Relaxed surfaces of AcHgBi2 (P4/nmm)

Miller indices refer to the conventional cell with roughly a = 4.7 Å, c = 10.8 Å. A slab's termination, or an adsorbate's site, needn't be the most stable one. Unless it was free, the lattice is the bulk crystal's, which may come from another functional.

A (105) slab (12 Ac, 24 Bi and 12 Hg atoms), relaxed in r2SCAN+rVV10:
48
Lattice="4.8876 0 0 0 26.5471 0 0 0 26.3511" pbc="T T F"
Hg 3.666 1.279 7.703
Hg 1.222 2.927 7.848
Bi 3.666 24.629 8.142
Bi 3.666 15.999 8.233
Bi 1.222 5.86 8.341
Ac 3.666 8.153 8.629
Bi 1.222 14.022 8.768
Ac 1.222 22.112 8.861
Bi 3.666 19.73 9.293
Hg 1.222 25.616 9.482
Bi 3.666 11.524 9.67
Ac 3.666 4.161 10.241
Ac 1.222 17.517 10.405
Bi 1.222 1.724 10.68
Bi 1.222 9.481 10.831
Hg 3.666 22.766 10.85
Bi 3.666 15.3 11.408
Bi 3.666 7.348 11.906
Hg 1.222 20.51 11.878
Ac 1.222 12.767 12.025
Ac 3.666 26.277 12.049
Bi 1.222 23.683 12.465
Bi 1.222 5.062 12.73
Hg 3.666 18.543 12.717
Bi 3.666 3.039 13.621
Hg 1.222 16.105 13.634
Bi 3.666 10.966 13.886
Ac 1.222 8.372 14.302
Ac 3.666 21.882 14.326
Bi 1.222 0.754 14.446
Hg 3.666 14.139 14.473
Bi 1.222 19.349 14.943
Hg 1.222 11.882 15.501
Bi 3.666 25.168 15.52
Bi 3.666 6.377 15.671
Ac 3.666 17.132 15.946
Ac 1.222 3.941 16.11
Bi 1.222 23.125 16.681
Hg 3.666 9.033 16.869
Bi 1.222 14.918 17.058
Ac 3.666 12.537 17.49
Bi 3.666 20.627 17.583
Ac 1.222 26.496 17.723
Bi 3.666 2.242 18.01
Bi 1.222 18.65 18.118
Bi 1.222 10.02 18.21
Hg 3.666 5.174 18.503
Hg 1.222 6.822 18.649

A (105) slab (18 Ac, 36 Bi and 18 Hg atoms), relaxed in r2SCAN+rVV10:
72
Lattice="4.8876 0 0 0 26.5471 0 0 0 32.0787" pbc="T T F"
Hg 3.666 1.244 7.716
Hg 1.222 2.817 7.841
Bi 3.666 15.957 7.916
Bi 3.666 24.662 8.065
Bi 1.222 5.752 8.414
Ac 3.666 8.023 8.717
Ac 1.222 22.073 8.705
Bi 1.222 14.172 8.759
Bi 3.666 19.695 8.861
Hg 1.222 25.576 9.444
Bi 3.666 11.381 9.812
Ac 1.222 17.607 10.174
Ac 3.666 4.054 10.288
Hg 3.666 22.723 10.73
Bi 1.222 1.639 10.765
Bi 1.222 9.493 10.864
Bi 3.666 15.263 11.139
Hg 1.222 20.545 11.606
Bi 3.666 7.177 11.984
Ac 3.666 26.194 12.04
Ac 1.222 12.84 12.112
Hg 3.666 18.517 12.389
Bi 1.222 23.631 12.44
Bi 1.222 5.029 12.802
Hg 1.222 16.23 13.279
Bi 3.666 2.904 13.711
Bi 3.666 10.863 13.785
Hg 3.666 14.165 14.192
Ac 3.666 21.736 14.174
Ac 1.222 8.332 14.275
Bi 1.222 19.254 14.539
Bi 1.222 0.578 14.568
Bi 3.666 25.058 15.447
Hg 1.222 11.752 15.488
Bi 3.666 6.384 15.887
Ac 3.666 17.269 15.953
Ac 1.222 3.882 16.126
Bi 1.222 14.767 16.191
Hg 3.666 9.398 16.59
Bi 1.222 22.639 16.632
Bi 3.666 1.896 17.54
Bi 3.666 20.572 17.51
Ac 3.666 12.819 17.804
Hg 1.222 6.985 17.887
Ac 1.222 25.962 17.905
Bi 1.222 10.287 18.294
Bi 1.222 18.247 18.368
Hg 3.666 4.92 18.8
Bi 3.666 16.122 19.276
Bi 3.666 24.067 19.638
Hg 1.222 2.633 19.69
Ac 3.666 8.31 19.967
Ac 1.222 21.504 20.039
Bi 1.222 13.973 20.095
Hg 3.666 0.605 20.473
Bi 1.222 5.888 20.939
Bi 3.666 11.658 21.215
Bi 3.666 19.511 21.314
Hg 1.222 24.975 21.349
Ac 1.222 17.097 21.791
Ac 3.666 3.544 21.904
Bi 1.222 9.77 22.267
Hg 3.666 22.122 22.635
Bi 1.222 1.455 23.218
Bi 3.666 6.979 23.32
Ac 1.222 13.128 23.362
Ac 3.666 25.624 23.374
Bi 3.666 15.398 23.665
Bi 1.222 23.036 24.014
Bi 1.222 5.193 24.163
Hg 3.666 18.334 24.238
Hg 1.222 19.907 24.362

A (114) slab (12 Ac, 24 Bi and 12 Hg atoms), relaxed in r2SCAN+rVV10 with the first 18 atoms held:
48
Lattice="6.9121 0 0 0 17.2813 0 0 0 28.2135" pbc="T T F"
Ac 3.456 3.273 12.018
Ac 0 11.936 12.048
Bi 3.456 12.22 12.426
Bi 1.728 6.223 13.07
Bi 5.184 6.223 13.07
Hg 1.728 14.863 13.07
Hg 5.184 14.863 13.07
Bi 3.456 0.225 13.714
Ac 0 0.509 14.092
Ac 3.456 9.172 14.122
Bi 0 9.455 14.5
Bi 1.728 3.458 15.144
Bi 5.184 3.458 15.144
Hg 1.728 12.099 15.144
Hg 5.184 12.099 15.144
Bi 0 14.742 15.788
Ac 0 6.407 16.195
Ac 3.456 15.025 16.166
Hg 1.756 3.352 8.322
Hg 5.156 3.352 8.322
Ac 0 0.542 8.406
Bi 3.456 0.477 8.376
Bi 1.553 11.525 8.988
Bi 5.359 11.525 8.988
Bi 3.456 5.647 9.357
Bi 0 14.602 9.836
Ac 3.456 14.53 9.948
Ac 0 5.814 10.007
Bi 1.663 8.951 10.945
Bi 5.249 8.951 10.945
Hg 1.785 17.263 11.077
Hg 5.127 17.263 11.077
Bi 0 2.603 11.368
Bi 3.456 7.077 16.845
Hg 1.671 9.699 17.136
Hg 5.241 9.699 17.136
Bi 1.793 0.73 17.268
Bi 5.119 0.73 17.268
Ac 3.456 3.866 18.207
Ac 0 12.432 18.265
Bi 3.456 12.36 18.377
Bi 0 4.033 18.856
Bi 1.903 15.436 19.225
Bi 5.009 15.436 19.225
Ac 3.456 9.139 19.808
Bi 0 9.203 19.838
Hg 1.7 6.328 19.891
Hg 5.212 6.328 19.891

A (114) slab (18 Ac, 36 Bi and 18 Hg atoms), relaxed in r2SCAN+rVV10 with the first 20 atoms held:
72
Lattice="6.9121 0 0 0 17.2813 0 0 0 34.435" pbc="T T F"
Bi 1.728 3.458 15.144
Bi 5.184 3.458 15.144
Hg 1.728 12.099 15.144
Hg 5.184 12.099 15.144
Bi 0 14.742 15.788
Ac 0 6.407 16.195
Ac 3.456 15.025 16.166
Bi 3.456 6.691 16.573
Bi 1.728 0.693 17.218
Bi 5.184 0.693 17.218
Hg 1.728 9.334 17.218
Hg 5.184 9.334 17.218
Bi 3.456 11.977 17.862
Ac 0 12.261 18.24
Ac 3.456 3.642 18.269
Bi 0 3.926 18.647
Hg 1.728 6.569 19.291
Hg 5.184 6.569 19.291
Bi 1.728 15.21 19.291
Bi 5.184 15.21 19.291
Hg 1.73 3.377 8.296
Hg 5.183 3.377 8.296
Ac 0 0.54 8.436
Bi 3.456 0.549 8.436
Bi 1.557 11.516 9.035
Bi 5.355 11.516 9.035
Bi 3.456 5.681 9.302
Bi 0 14.486 9.78
Ac 0 5.815 9.997
Ac 3.456 14.534 9.98
Bi 1.629 8.928 11.004
Bi 5.283 8.928 11.004
Hg 1.767 17.26 11.102
Hg 5.145 17.26 11.102
Bi 0 2.633 11.403
Ac 3.456 3.247 11.892
Ac 0 11.95 12.183
Bi 3.456 12.097 12.298
Hg 1.698 14.842 12.966
Hg 5.214 14.842 12.966
Bi 1.714 6.125 13.103
Bi 5.198 6.125 13.103
Bi 3.456 0.26 13.751
Ac 0 0.547 14.111
Ac 3.456 9.131 14.074
Bi 0 9.438 14.554
Bi 0 9.229 19.881
Ac 0 0.84 20.324
Ac 3.456 9.536 20.361
Bi 3.456 1.127 20.684
Bi 1.714 12.543 21.332
Bi 5.198 12.543 21.332
Hg 1.698 3.826 21.469
Hg 5.214 3.826 21.469
Bi 3.456 6.57 22.137
Ac 0 6.717 22.252
Ac 3.456 15.421 22.543
Bi 0 16.035 23.032
Hg 1.767 1.407 23.333
Hg 5.145 1.407 23.333
Bi 1.629 9.739 23.431
Bi 5.283 9.739 23.431
Ac 0 12.853 24.438
Ac 3.456 4.133 24.455
Bi 0 4.181 24.655
Bi 3.456 12.987 25.133
Bi 1.557 7.152 25.4
Bi 5.355 7.152 25.4
Ac 0 0.846 25.999
Bi 3.456 0.838 25.999
Hg 1.73 15.291 26.139
Hg 5.183 15.291 26.139

A (001) slab (4 Ac, 8 Bi and 4 Hg atoms), relaxed in r2SCAN+rVV10 with the first 8 atoms held:
16
Lattice="4.8876 0 0 0 4.8876 0 0 0 33.9287" pbc="T T F"
Bi 3.666 3.666 12.575
Ac 1.222 1.222 13.048
Bi 3.666 1.222 15.659
Bi 1.222 3.666 15.659
Ac 3.666 3.666 18.27
Bi 1.222 1.222 18.742
Hg 3.666 1.222 20.844
Hg 1.222 3.666 20.844
Bi 1.222 1.222 7.668
Ac 3.666 3.666 8.122
Hg 3.666 1.222 10.357
Hg 1.222 3.666 10.357
Ac 1.222 1.222 23.243
Bi 3.666 3.666 23.153
Bi 3.666 1.222 25.849
Bi 1.222 3.666 25.849

A (113) slab (20 Ac, 40 Bi and 20 Hg atoms), relaxed in r2SCAN+rVV10 with the first 28 atoms held:
80
Lattice="6.9121 0 0 0 29.328 0 0 0 28.02" pbc="T T F"
Bi 0 3.931 11.83
Bi 3.456 18.595 11.83
Ac 3.456 4.265 12.164
Ac 0 18.929 12.164
Bi 1.728 7.333 12.788
Bi 5.184 7.333 12.788
Bi 1.728 21.997 12.788
Bi 5.184 21.997 12.788
Ac 3.456 10.401 13.412
Ac 0 25.065 13.412
Bi 0 10.736 13.746
Bi 3.456 25.4 13.746
Hg 1.728 13.443 14.01
Hg 5.184 13.443 14.01
Hg 1.728 28.107 14.01
Hg 5.184 28.107 14.01
Bi 3.456 1.487 14.274
Bi 0 16.151 14.274
Ac 0 1.821 14.608
Ac 3.456 16.485 14.608
Bi 1.728 4.89 15.232
Bi 5.184 4.89 15.232
Bi 1.728 19.554 15.232
Bi 5.184 19.554 15.232
Ac 0 7.958 15.856
Ac 3.456 22.622 15.856
Bi 3.456 8.292 16.19
Bi 0 22.956 16.19
Bi 1.922 26.787 8.064
Bi 4.99 26.787 8.064
Bi 3.456 0.551 8.427
Hg 1.682 18.604 8.606
Hg 5.23 18.604 8.606
Ac 0 0.499 8.688
Hg 1.671 3.425 8.707
Hg 5.242 3.425 8.707
Bi 0 15.69 8.928
Ac 3.456 15.869 8.956
Bi 3.456 5.875 9.079
Bi 0 21.052 9.233
Ac 0 6.469 9.725
Ac 3.456 21.311 9.768
Bi 1.809 24.486 10.345
Bi 5.103 24.486 10.345
Bi 1.549 9.593 10.422
Bi 5.364 9.593 10.422
Ac 0 12.786 10.998
Bi 3.456 13.099 11.012
Ac 3.456 27.622 11.1
Hg 1.813 1.338 11.397
Hg 5.1 1.338 11.397
Bi 0 27.863 11.391
Hg 1.684 15.835 11.664
Hg 5.228 15.835 11.664
Hg 1.684 11.051 16.356
Hg 5.228 11.051 16.356
Hg 1.813 25.549 16.623
Hg 5.1 25.549 16.623
Bi 0 28.351 16.629
Ac 3.456 28.593 16.92
Bi 3.456 13.788 17.008
Ac 0 14.1 17.022
Bi 1.549 17.294 17.598
Bi 5.364 17.294 17.598
Bi 1.809 2.401 17.675
Bi 5.103 2.401 17.675
Ac 3.456 5.575 18.252
Ac 0 20.418 18.295
Bi 0 5.835 18.787
Bi 3.456 21.012 18.941
Ac 3.456 11.018 19.064
Bi 0 11.197 19.092
Hg 1.671 23.462 19.313
Hg 5.242 23.462 19.313
Ac 0 26.388 19.332
Hg 1.682 8.283 19.414
Hg 5.23 8.283 19.414
Bi 3.456 26.336 19.593
Bi 1.922 0.1 19.956
Bi 4.99 0.1 19.956

A (113) slab (10 Ac, 20 Bi and 10 Hg atoms), relaxed in r2SCAN+rVV10 with the first 14 atoms held:
40
Lattice="6.9121 0 0 3.4561 14.664 0 0 0 27.3959" pbc="T T F"
Hg 1.728 1.223 11.566
Hg 5.184 1.223 11.566
Bi 6.912 3.931 11.83
Ac 3.456 4.265 12.164
Bi 1.728 7.333 12.788
Bi 5.184 7.333 12.788
Ac 3.456 10.401 13.412
Bi 6.912 10.736 13.746
Hg 5.184 13.443 14.01
Hg 8.64 13.443 14.01
Bi 3.456 1.487 14.274
Ac 6.912 1.821 14.608
Bi 1.728 4.89 15.232
Bi 5.184 4.89 15.232
Bi 5.334 12.185 8.159
Bi 8.488 12.189 8.158
Hg 1.571 3.647 8.746
Hg 5.345 3.648 8.745
Ac 6.913 0.582 8.769
Bi 3.457 1.057 8.794
Bi 3.457 5.98 9.084
Ac 6.913 6.598 9.767
Bi 5.295 9.811 10.291
Bi 8.531 9.813 10.29
Ac 6.911 12.961 11.106
Bi 3.455 13.038 11.234
Ac 6.913 7.941 15.945
Hg 5.289 11.228 16.333
Hg 8.535 11.228 16.333
Bi 3.456 8.67 16.395
Bi 3.456 13.882 16.996
Ac 6.912 14.197 17.065
Bi 1.829 2.648 17.582
Bi 5.074 2.646 17.582
Ac 3.457 5.759 18.216
Bi 6.914 5.934 18.89
Ac 3.456 11.081 19.049
Bi 6.912 11.225 19.078
Hg 5.235 8.365 19.579
Hg 8.595 8.365 19.584

A (001) slab (8 Ac, 16 Bi and 8 Hg atoms), relaxed in r2SCAN+rVV10:
32
Lattice="4.8876 0 0 0 9.7752 0 0 0 36.5397" pbc="T T F"
Bi 1.222 6.113 7.457
Bi 3.666 4.202 7.964
Bi 1.222 8.372 9.57
Ac 3.666 1.071 10.413
Ac 3.666 6.198 10.67
Bi 1.222 3.59 10.781
Hg 1.222 0.889 12.774
Hg 3.666 8.628 12.844
Hg 3.666 3.513 12.883
Hg 1.222 6.335 12.889
Bi 3.666 6.039 14.945
Bi 3.666 1.255 15.01
Ac 1.222 3.653 15.666
Ac 1.222 8.534 15.667
Bi 1.222 1.217 18.261
Bi 3.666 3.67 18.278
Bi 1.222 6.097 18.282
Bi 3.666 8.566 18.258
Ac 3.666 1.235 20.874
Ac 3.666 6.129 20.872
Bi 1.222 3.633 21.53
Bi 1.222 8.624 21.594
Hg 1.222 1.375 23.656
Hg 1.222 6.035 23.696
Hg 3.666 8.327 23.651
Hg 3.666 3.998 23.766
Bi 3.666 1.298 25.759
Ac 1.222 8.465 25.87
Ac 1.222 3.817 26.127
Bi 3.666 6.291 26.97
Bi 1.222 0.685 28.576
Bi 3.666 8.549 29.083

A (001) slab (12 Ac, 24 Bi and 12 Hg atoms), relaxed in r2SCAN+rVV10:
48
Lattice="4.8876 0 0 0 9.7752 0 0 0 46.9096" pbc="T T F"
Bi 1.222 6.123 7.455
Bi 3.666 4.211 7.969
Bi 1.222 8.386 9.562
Ac 3.666 1.077 10.418
Ac 3.666 6.212 10.674
Bi 1.222 3.601 10.8
Hg 1.222 0.89 12.776
Hg 3.666 3.527 12.888
Hg 1.222 6.355 12.899
Hg 3.666 8.636 12.857
Bi 3.666 1.261 15.024
Bi 3.666 6.036 14.972
Ac 1.222 3.653 15.667
Ac 1.222 8.538 15.663
Bi 1.222 1.22 18.287
Bi 3.666 3.666 18.296
Bi 1.222 6.096 18.286
Bi 3.666 8.551 18.272
Ac 3.666 1.217 20.875
Ac 3.666 6.112 20.872
Bi 1.222 3.663 21.38
Bi 1.222 8.553 21.379
Hg 1.222 1.219 23.457
Hg 3.666 3.669 23.452
Hg 1.222 6.111 23.452
Hg 3.666 8.552 23.458
Bi 3.666 1.224 25.529
Bi 3.666 6.11 25.531
Ac 1.222 3.671 26.035
Ac 1.222 8.551 26.037
Bi 1.222 1.222 28.614
Bi 3.666 3.667 28.623
Bi 1.222 6.112 28.638
Bi 3.666 8.567 28.623
Ac 3.666 1.235 31.242
Ac 3.666 6.125 31.247
Bi 1.222 3.626 31.885
Bi 1.222 8.627 31.938
Hg 1.222 1.361 34.021
Hg 3.666 8.308 34.011
Hg 3.666 3.998 34.133
Hg 1.222 6.027 34.053
Bi 3.666 1.287 36.109
Ac 1.222 8.451 36.235
Ac 1.222 3.81 36.492
Bi 3.666 6.277 37.347
Bi 1.222 0.677 38.941
Bi 3.666 8.54 39.455
